Relaxed surfaces of Hf5Si4 (P41212)

Miller indices refer to the conventional cell with roughly a = 7.0 Å, c = 12.8 Å. A slab's termination, or an adsorbate's site, needn't be the most stable one. Unless it was free, the lattice is the bulk crystal's, which may come from another functional.

A (101) slab with H added as an adsorbate (HHf40Si32), relaxed in r2SCAN with the first 38 atoms held:
73
Lattice="7.0365 0 0 0 14.6397 0 0 0 27.263" pbc="T T F"
Si 5.848 3.484 6.273
Si 4.385 14.362 6.372
Hf 6.73 1.059 6.829
Si 2.23 6.723 6.889
Hf 3.66 2.17 7.01
Hf 1.079 4.379 7.418
Si 5.756 9.986 7.45
Hf 4.521 5.392 7.636
Hf 6.014 12.723 7.735
Hf 7 7.697 8.05
Hf 1.249 10.628 7.954
Hf 3.554 8.603 8.244
Hf 2.442 13.668 8.364
Si 3.905 11.251 8.506
Si 4.841 0.351 8.651
Si 1.495 1.903 8.654
Hf 5.787 2.865 9.048
Si 3.202 3.685 9.213
Si 6.65 5.393 9.42
Hf 2.31 6.181 9.675
Si 4.935 7.13 9.88
Si 0.375 12.3 9.933
Si 1.474 8.737 9.986
Hf 7.027 0.356 10.163
Hf 5.981 9.938 10.311
Hf 4.756 12.951 10.507
Hf 3.499 1.372 10.811
Hf 1.056 3.64 10.82
Hf 2.532 11.004 10.819
Si 2.074 13.688 11.154
Hf 4.595 4.694 11.426
Hf 0.012 7.031 11.496
Si 6.023 2.383 11.778
Hf 3.538 8.024 12.032
Si 2.117 5.617 12.328
Si 1.041 9.432 12.333
Si 5.635 0 12.435
Si 4.559 10.825 12.43
Hf 0.022 12.234 12.733
Si 2.503 3.24 12.989
Hf 1.075 0.928 13.335
Hf 3.532 13.229 13.264
Si 5.595 6.564 13.605
Hf 4.57 1.977 13.94
Hf 7.014 4.246 13.96
Hf 6.057 9.254 13.957
Hf 1.233 7.305 14.258
Hf 2.461 10.324 14.451
Hf 3.509 5.265 14.614
Si 3.877 7.958 14.792
Si 4.999 11.532 14.77
Si 1.418 13.135 14.877
Hf 5.829 14.083 15.084
Si 3.129 0.225 15.338
Si 6.713 1.939 15.552
Hf 2.264 2.751 15.717
Si 5.008 3.707 16.117
Si 1.313 5.277 16.11
Si 0.404 8.993 16.281
Hf 5.929 6.595 16.414
Hf 0.047 11.653 16.503
Hf 3.482 12.553 16.712
Hf 4.765 9.632 16.774
Hf 2.552 7.512 17.032
Hf 0.994 0.221 17.123
Hf 4.589 1.228 17.344
Si 2.242 10.265 17.316
H 4.585 7.752 17.633
Hf 0.142 3.452 17.755
Hf 3.185 4.516 17.937
Si 5.75 13.524 17.864
Si 0.888 5.902 18.397
Si 2.316 2.106 18.497

A (101) slab with H added as an adsorbate (HHf40Si32), relaxed in r2SCAN with the first 38 atoms held:
73
Lattice="7.0365 0 0 0 14.6397 0 0 0 27.263" pbc="T T F"
Si 5.848 3.484 6.273
Si 4.385 14.362 6.372
Hf 6.73 1.059 6.829
Si 2.23 6.723 6.889
Hf 3.66 2.17 7.01
Hf 1.079 4.379 7.418
Si 5.756 9.986 7.45
Hf 4.521 5.392 7.636
Hf 6.014 12.723 7.735
Hf 7 7.697 8.05
Hf 1.249 10.628 7.954
Hf 3.554 8.603 8.244
Hf 2.442 13.668 8.364
Si 3.905 11.251 8.506
Si 4.841 0.351 8.651
Si 1.495 1.903 8.654
Hf 5.787 2.865 9.048
Si 3.202 3.685 9.213
Si 6.65 5.393 9.42
Hf 2.31 6.181 9.675
Si 4.935 7.13 9.88
Si 0.375 12.3 9.933
Si 1.474 8.737 9.986
Hf 7.027 0.356 10.163
Hf 5.981 9.938 10.311
Hf 4.756 12.951 10.507
Hf 3.499 1.372 10.811
Hf 1.056 3.64 10.82
Hf 2.532 11.004 10.819
Si 2.074 13.688 11.154
Hf 4.595 4.694 11.426
Hf 0.012 7.031 11.496
Si 6.023 2.383 11.778
Hf 3.538 8.024 12.032
Si 2.117 5.617 12.328
Si 1.041 9.432 12.333
Si 5.635 0 12.435
Si 4.559 10.825 12.43
Hf 0.023 12.238 12.733
Si 2.512 3.234 12.979
Hf 1.089 0.918 13.316
Hf 3.525 13.235 13.279
Si 5.585 6.57 13.603
Hf 4.565 1.968 13.942
Hf 7.02 4.254 13.932
Hf 6.048 9.253 13.941
Hf 1.238 7.305 14.253
Hf 2.462 10.313 14.45
Hf 3.512 5.256 14.604
Si 3.894 7.956 14.83
Si 4.987 11.519 14.772
Si 1.407 13.152 14.89
Hf 5.831 14.083 15.1
Si 3.135 0.226 15.38
Si 6.74 1.948 15.479
Hf 2.273 2.749 15.714
Si 5.036 3.717 16.103
Si 1.325 5.264 16.106
Si 0.381 8.997 16.253
Hf 5.957 6.584 16.399
Hf 0.046 11.641 16.493
Hf 3.454 12.543 16.704
Hf 4.767 9.635 16.804
Hf 2.496 7.528 17.023
Hf 0.931 0.267 17.165
Si 2.235 10.258 17.313
Hf 4.687 1.243 17.384
Hf 0.146 3.409 17.752
Hf 3.22 4.575 17.923
Si 5.712 13.446 17.85
H 6.481 1.574 18.297
Si 0.868 5.883 18.38
Si 2.408 2.142 18.463
